Relaxed structures from a DFT study of Sc on Al's site at the intrinsic stacking fault on (111) in AlSb (F-43m)

They can include metastable forms, forms that only their symmetry keeps from distorting, and reference structures, such as a clean host or a free molecule. Many lattices were held, and may come from another functional. Learned potentials proposed many of the starting structures, and made any amorphous part.

A periodic cell with the fault and a point defect at one site (95 Al, 96 Sb and 1 Sc atoms), relaxed in r2SCAN:
192
Lattice="13.1117 -7.5701 0 0 15.1401 0 0 0 28.5801" pbc="T T T"
Sb 6.554 -3.784 2.661
Sb 10.925 -3.785 2.66
Sb 4.369 0 2.661
Sb 8.741 0 2.665
Sb 2.185 3.785 2.661
Sb 6.556 3.785 2.661
Sb 10.926 3.785 2.66
Sb 0 7.569 2.661
Sb 4.37 7.57 2.665
Sb 8.74 7.571 2.66
Sb 2.184 11.355 2.66
Sb -0.001 0 2.808
Al 8.739 -5.046 3.553
Al 2.203 -1.272 3.592
Al 6.554 -1.261 3.555
Al 10.926 -1.262 3.554
Al -0.001 2.546 3.592
Al 4.371 2.524 3.553
Al 8.741 2.524 3.554
Al 2.185 6.308 3.555
Al 6.556 6.309 3.554
Al 10.906 6.298 3.592
Al -0.001 10.092 3.553
Al 4.369 10.094 3.555
Sb 8.741 -5.046 6.229
Sb 6.557 -1.263 6.232
Sb 10.927 -1.259 6.231
Sb 4.37 2.524 6.229
Sb 8.739 2.523 6.231
Sb 2.185 6.311 6.231
Sb 6.554 6.307 6.231
Sb 0 10.094 6.229
Sb 4.373 10.093 6.231
Sb 2.201 -1.271 6.26
Sb 0 2.542 6.26
Sb 10.91 6.3 6.26
Al 10.924 -6.307 7.125
Al 4.384 -2.53 7.14
Al 8.743 -2.523 7.121
Al 2.187 1.263 7.125
Al 6.555 1.26 7.121
Al 10.926 1.264 7.121
Al 4.369 5.047 7.121
Al 8.728 5.039 7.14
Al 0 5.062 7.14
Al 2.186 8.834 7.121
Al 6.557 8.83 7.121
Al 0 12.615 7.125
Sb 10.926 -6.307 9.799
Sb 4.377 -2.526 9.81
Sb 8.742 -2.523 9.796
Sb 2.187 1.263 9.799
Sb 6.556 1.262 9.796
Sb 10.927 1.263 9.796
Sb 4.371 5.047 9.796
Sb 8.736 5.044 9.81
Sb 0.001 5.054 9.81
Sb 2.186 8.833 9.796
Sb 6.557 8.832 9.796
Sb 0.001 12.616 9.799
Al 6.562 -3.787 10.7
Al 10.926 -3.783 10.695
Al 0.001 0.001 10.694
Al 4.373 0.001 10.695
Al 8.742 0.001 10.692
Al 2.187 3.787 10.695
Al 6.551 3.783 10.7
Al 10.927 3.785 10.695
Al 0.001 7.577 10.7
Al 4.371 7.571 10.692
Al 8.741 7.571 10.695
Al 2.186 11.355 10.695
Sb 6.559 -3.785 13.384
Sb 10.926 -3.785 13.38
Sb 0.001 0.001 13.38
Sb 4.372 0.002 13.38
Sb 8.742 0.001 13.379
Sb 2.187 3.785 13.38
Sb 6.554 3.785 13.384
Sb 10.928 3.785 13.38
Sb 0.001 7.573 13.384
Sb 4.371 7.571 13.379
Sb 8.742 7.572 13.38
Sb 2.185 11.355 13.38
Al 10.927 -6.308 14.28
Al 4.371 -2.522 14.275
Al 8.743 -2.521 14.281
Al 2.186 1.262 14.28
Al 6.557 1.261 14.281
Al 10.926 1.263 14.281
Al 0.001 5.047 14.275
Al 4.37 5.049 14.281
Al 8.742 5.048 14.275
Al 2.187 8.833 14.281
Al 6.556 8.831 14.281
Al 0.001 12.618 14.28
Sb 10.928 -6.308 16.966
Sb 4.369 -2.521 16.959
Sb 8.742 -2.521 16.966
Sb 2.186 1.262 16.965
Sb 6.558 1.262 16.966
Sb 10.927 1.262 16.966
Sb 0.001 5.045 16.959
Sb 4.372 5.049 16.966
Sb 8.745 5.049 16.959
Sb 2.187 8.832 16.966
Sb 6.556 8.832 16.966
Sb 0.001 12.618 16.966
Al 6.553 -3.782 17.852
Al 10.928 -3.784 17.856
Al 0.001 0.001 17.861
Al 4.372 0.001 17.856
Al 8.742 0.001 17.861
Al 2.186 3.786 17.856
Al 6.561 3.789 17.851
Al 10.927 3.787 17.856
Al 0.001 7.567 17.851
Al 4.372 7.571 17.861
Al 8.742 7.571 17.856
Al 2.187 11.357 17.856
Sb 6.547 -3.779 20.523
Sb 10.926 -3.785 20.53
Sb 0 0.001 20.535
Sb 4.37 0.001 20.53
Sb 8.741 0.001 20.535
Sb 2.185 3.785 20.529
Sb 6.565 3.791 20.523
Sb 10.927 3.786 20.53
Sb 0 7.56 20.523
Sb 4.371 7.571 20.535
Sb 8.742 7.571 20.53
Sb 2.185 11.356 20.53
Al 8.732 -5.04 21.403
Al 2.186 -1.261 21.424
Al 6.554 -1.259 21.423
Al 10.926 -1.263 21.423
Al 0 2.525 21.424
Al 4.38 2.53 21.403
Al 8.744 2.525 21.423
Al 2.186 6.307 21.423
Al 6.558 6.311 21.423
Al 10.926 6.309 21.424
Al 0 10.083 21.402
Al 4.368 10.095 21.423
Sb 8.721 -5.035 24.072
Sb 2.184 -1.262 24.1
Sb 6.552 -1.259 24.099
Sb 10.926 -1.265 24.099
Sb -0.001 2.524 24.1
Sb 4.388 2.534 24.072
Sb 8.743 2.524 24.099
Sb 2.185 6.305 24.099
Sb 6.558 6.311 24.099
Sb 10.925 6.308 24.1
Sb -0.001 10.072 24.072
Sb 4.367 10.095 24.099
Al 10.901 -6.294 24.958
Al 4.369 -2.522 24.994
Al 8.737 -2.521 24.989
Al 2.209 1.276 24.958
Al 6.558 1.264 24.99
Al 10.926 1.258 24.99
Al 0 5.047 24.994
Al 4.373 5.049 24.99
Al 8.741 5.047 24.994
Al 2.185 8.828 24.99
Al 6.552 8.834 24.99
Al -0.001 12.588 24.958
Sb 10.813 -6.244 27.621
Sb 2.295 1.326 27.62
Sb 13.11 4.918 27.62
Sb 4.366 -2.521 27.671
Sb 8.721 -2.506 27.667
Sb 10.921 1.236 27.667
Sb 6.578 1.269 27.667
Sb -0.001 5.043 27.671
Sb 8.743 5.048 27.67
Sb 4.389 5.063 27.667
Sb 2.19 8.807 27.667
Sb 6.531 8.841 27.667
Al 6.549 -3.782 28.564
Al 10.902 -3.754 28.56
Al 4.407 0.005 28.561
Al 8.74 0 28.568
Al 10.91 3.749 28.561
Al 2.208 3.816 28.561
Al 6.56 3.788 28.564
Al 0 7.564 28.564
Al 4.37 7.57 28.568
Al 8.701 7.575 28.56
Sc 13.109 7.57 28.569
Al 2.199 11.32 28.561
